Relaxed structures: Mo2Ga2C

In Mo2Ga2C, one Mo atom in 16 was replaced by Pd or Ir. All runs used one cell of 40 atoms, in which the atoms and the lattice relaxed.

Mo2Ga2C (P63/mmc), relaxed in HISS:
{"group": "P6_3/mmc", "cell": {"a": 3.023, "c": 17.845}, "sites": [["C", "2a", 0, 0, 0], ["Ga", "4f", "1/3", "2/3", 0.6814], ["Mo", "4f", "1/3", "2/3", 0.0645]]}

Pd substituting for Mo in Mo2Ga2C (P63/mmc), 1 in 16, relaxed in r2SCAN:
{"group": "P3m1", "cell": {"a": 6.08, "c": 18.038}, "sites": [["C", "1b", "1/3", "2/3", 0.4993], ["C", "1b", "1/3", "2/3", 0.9976], ["C", "3d", 0.3281, 0.1641, 0.0004], ["C", "3d", 0.3338, 0.1669, 0.4996], ["Ga", "1a", 0, 0, 0.681], ["Ga", "1a", 0, 0, 0.8168], ["Ga", "1c", "2/3", "1/3", 0.1787], ["Ga", "1c", "2/3", "1/3", 0.3165], ["Ga", "3d", 0.0006, 0.5003, 0.6808], ["Ga", "3d", 0.0025, 0.5013, 0.817], ["Ga", "3d", 0.166, 0.3321, 0.3191], ["Ga", "3d", 0.18, 0.36, 0.1836], ["Mo", "1a", 0, 0, 0.4345], ["Mo", "1c", "2/3", "1/3", 0.565], ["Mo", "1c", "2/3", "1/3", 0.9324], ["Mo", "3d", 0.1619, 0.3237, 0.9344], ["Mo", "3d", 0.1667, 0.3335, 0.5649], ["Mo", "3d", 0.5002, 0.0003, 0.4339], ["Mo", "3d", 0.5033, 0.0066, 0.0609], ["Pd", "1a", 0, 0, 0.0943]]}

Pd substituting for Mo in Mo2Ga2C (P63/mmc), 1 in 16, relaxed in PBEsol:
{"group": "P3m1", "cell": {"a": 6.024, "c": 18.041}, "sites": [["C", "1b", "1/3", "2/3", 0.4993], ["C", "1b", "1/3", "2/3", 0.9977], ["C", "3d", 0.3256, 0.1628, 0.0008], ["C", "3d", 0.3338, 0.1669, 0.4996], ["Ga", "1a", 0, 0, 0.6811], ["Ga", "1a", 0, 0, 0.8168], ["Ga", "1c", "2/3", "1/3", 0.1789], ["Ga", "1c", "2/3", "1/3", 0.3164], ["Ga", "3d", 0.0003, 0.5002, 0.6811], ["Ga", "3d", 0.0019, 0.5009, 0.8172], ["Ga", "3d", 0.166, 0.3321, 0.3188], ["Ga", "3d", 0.1786, 0.3571, 0.1834], ["Mo", "1a", 0, 0, 0.4344], ["Mo", "1c", "2/3", "1/3", 0.5651], ["Mo", "1c", "2/3", "1/3", 0.9333], ["Mo", "3d", 0.1624, 0.3248, 0.9344], ["Mo", "3d", 0.1668, 0.3335, 0.5649], ["Mo", "3d", 0.5002, 0.0003, 0.4339], ["Mo", "3d", 0.5029, 0.0058, 0.0612], ["Pd", "1a", 0, 0, 0.0911]]}

Pd substituting for Mo in Mo2Ga2C (P63/mmc), 1 in 16, relaxed in HSE06:
{"group": "P3m1", "cell": {"a": 6.066, "c": 17.996}, "sites": [["C", "1b", "1/3", "2/3", 0.4994], ["C", "1b", "1/3", "2/3", 0.9978], ["C", "3d", 0.3276, 0.1638, 0.0004], ["C", "3d", 0.3337, 0.1668, 0.4996], ["Ga", "1a", 0, 0, 0.6804], ["Ga", "1a", 0, 0, 0.8175], ["Ga", "1c", "2/3", "1/3", 0.1783], ["Ga", "1c", "2/3", "1/3", 0.3173], ["Ga", "3d", 0.0006, 0.5003, 0.6801], ["Ga", "3d", 0.0017, 0.5008, 0.8175], ["Ga", "3d", 0.1663, 0.3326, 0.32], ["Ga", "3d", 0.1786, 0.3572, 0.1832], ["Mo", "1a", 0, 0, 0.4358], ["Mo", "1c", "2/3", "1/3", 0.5636], ["Mo", "1c", "2/3", "1/3", 0.9331], ["Mo", "3d", 0.1618, 0.3237, 0.9352], ["Mo", "3d", 0.1667, 0.3334, 0.5636], ["Mo", "3d", 0.5001, 0.0002, 0.4353], ["Mo", "3d", 0.5033, 0.0066, 0.0601], ["Pd", "1a", 0, 0, 0.0922]]}

Pd substituting for Mo in Mo2Ga2C (P63/mmc), 1 in 16, relaxed in HISS:
{"group": "P3m1", "cell": {"a": 6.04, "c": 17.902}, "sites": [["C", "1b", "1/3", "2/3", 0.4994], ["C", "1b", "1/3", "2/3", 0.9977], ["C", "3d", 0.328, 0.164, 0.0004], ["C", "3d", 0.3337, 0.1668, 0.4996], ["Ga", "1a", 0, 0, 0.6806], ["Ga", "1a", 0, 0, 0.8174], ["Ga", "1c", "2/3", "1/3", 0.1783], ["Ga", "1c", "2/3", "1/3", 0.3171], ["Ga", "3d", 0.0007, 0.5003, 0.6803], ["Ga", "3d", 0.0016, 0.5008, 0.8172], ["Ga", "3d", 0.1663, 0.3325, 0.3197], ["Ga", "3d", 0.1793, 0.3585, 0.1834], ["Mo", "1a", 0, 0, 0.4355], ["Mo", "1c", "2/3", "1/3", 0.5639], ["Mo", "1c", "2/3", "1/3", 0.9326], ["Mo", "3d", 0.1618, 0.3237, 0.935], ["Mo", "3d", "1/6", 0.3333, 0.5639], ["Mo", "3d", 0.5001, 0.0001, 0.435], ["Mo", "3d", 0.5034, 0.0067, 0.0601], ["Pd", "1a", 0, 0, 0.0934]]}

Ir substituting for Mo in Mo2Ga2C (P63/mmc), 1 in 16, relaxed in r2SCAN:
{"group": "P3m1", "cell": {"a": 6.068, "c": 18.026}, "sites": [["C", "1b", "1/3", "2/3", 0.4993], ["C", "1b", "1/3", "2/3", 0.9981], ["C", "3d", 0.3254, 0.1627, 0.0016], ["C", "3d", 0.3336, 0.1668, 0.4995], ["Ga", "1a", 0, 0, 0.6814], ["Ga", "1a", 0, 0, 0.8172], ["Ga", "1c", "2/3", "1/3", 0.1794], ["Ga", "1c", "2/3", "1/3", 0.3167], ["Ga", "3d", 0.0003, 0.5002, 0.6814], ["Ga", "3d", 0.0017, 0.5008, 0.8178], ["Ga", "3d", 0.1664, 0.3329, 0.3182], ["Ga", "3d", 0.1741, 0.3483, 0.1825], ["Ir", "1a", 0, 0, 0.0854], ["Mo", "1a", 0, 0, 0.4338], ["Mo", "1c", "2/3", "1/3", 0.5652], ["Mo", "1c", "2/3", "1/3", 0.9335], ["Mo", "3d", 0.1628, 0.3255, 0.9344], ["Mo", "3d", 0.1667, 0.3334, 0.5652], ["Mo", "3d", 0.5, 0.0001, 0.4336], ["Mo", "3d", 0.5017, 0.0033, 0.0625]]}

Ir substituting for Mo in Mo2Ga2C (P63/mmc), 1 in 16, relaxed in PBEsol:
{"group": "P3m1", "cell": {"a": 6.008, "c": 18.045}, "sites": [["C", "1b", "1/3", "2/3", 0.4994], ["C", "1b", "1/3", "2/3", 0.9979], ["C", "3d", 0.3228, 0.1614, 0.0017], ["C", "3d", 0.3336, 0.1668, 0.4995], ["Ga", "1a", 0, 0, 0.6815], ["Ga", "1a", 0, 0, 0.8171], ["Ga", "1c", "2/3", "1/3", 0.1796], ["Ga", "1c", "2/3", "1/3", 0.3167], ["Ga", "3d", 0.0001, 0.5001, 0.6815], ["Ga", "3d", 0.0008, 0.5004, 0.8178], ["Ga", "3d", 0.1664, 0.3328, 0.3181], ["Ga", "3d", 0.1739, 0.3477, 0.1826], ["Ir", "1a", 0, 0, 0.0834], ["Mo", "1a", 0, 0, 0.4338], ["Mo", "1c", "2/3", "1/3", 0.5653], ["Mo", "1c", "2/3", "1/3", 0.9344], ["Mo", "3d", 0.1633, 0.3265, 0.9341], ["Mo", "3d", 0.1667, 0.3334, 0.5653], ["Mo", "3d", 0.5001, 0.0001, 0.4336], ["Mo", "3d", 0.5013, 0.0026, 0.0628]]}

Ir substituting for Mo in Mo2Ga2C (P63/mmc), 1 in 16, relaxed in HSE06:
{"group": "P3m1", "cell": {"a": 6.059, "c": 17.965}, "sites": [["C", "1b", "1/3", "2/3", 0.4994], ["C", "1b", "1/3", "2/3", 0.9985], ["C", "3d", 0.3254, 0.1627, 0.0013], ["C", "3d", 0.3335, 0.1667, 0.4995], ["Ga", "1a", 0, 0, 0.6808], ["Ga", "1a", 0, 0, 0.8181], ["Ga", "1c", "2/3", "1/3", 0.1789], ["Ga", "1c", "2/3", "1/3", 0.3176], ["Ga", "3d", 0.0004, 0.5002, 0.6807], ["Ga", "3d", 0.0011, 0.5005, 0.8184], ["Ga", "3d", 0.1666, 0.3331, 0.319], ["Ga", "3d", 0.1728, 0.3455, 0.1818], ["Ir", "1a", 0, 0, 0.0829], ["Mo", "1a", 0, 0, 0.4352], ["Mo", "1c", "2/3", "1/3", 0.5639], ["Mo", "1c", "2/3", "1/3", 0.9346], ["Mo", "3d", 0.1629, 0.3258, 0.9355], ["Mo", "3d", 0.1667, 0.3334, 0.5638], ["Mo", "3d", 0.5, 0, 0.4351], ["Mo", "3d", 0.5018, 0.0036, 0.0617]]}

Ir substituting for Mo in Mo2Ga2C (P63/mmc), 1 in 16, relaxed in HISS:
{"group": "P3m1", "cell": {"a": 6.027, "c": 17.889}, "sites": [["C", "1b", "1/3", "2/3", 0.4994], ["C", "1b", "1/3", "2/3", 0.9982], ["C", "3d", 0.3255, 0.1627, 0.0014], ["C", "3d", 0.3335, 0.1668, 0.4995], ["Ga", "1a", 0, 0, 0.6811], ["Ga", "1a", 0, 0, 0.8179], ["Ga", "1c", "2/3", "1/3", 0.179], ["Ga", "1c", "2/3", "1/3", 0.3172], ["Ga", "3d", 0.0004, 0.5002, 0.681], ["Ga", "3d", 0.0014, 0.5007, 0.8181], ["Ga", "3d", 0.1666, 0.3332, 0.3187], ["Ga", "3d", 0.1732, 0.3464, 0.1821], ["Ir", "1a", 0, 0, 0.084], ["Mo", "1a", 0, 0, 0.4349], ["Mo", "1c", "2/3", "1/3", 0.5643], ["Mo", "1c", "2/3", "1/3", 0.9338], ["Mo", "3d", 0.1629, 0.3258, 0.9352], ["Mo", "3d", 0.1667, 0.3334, 0.5642], ["Mo", "3d", 0.5, 0, 0.4347], ["Mo", "3d", 0.5015, 0.003, 0.0619]]}
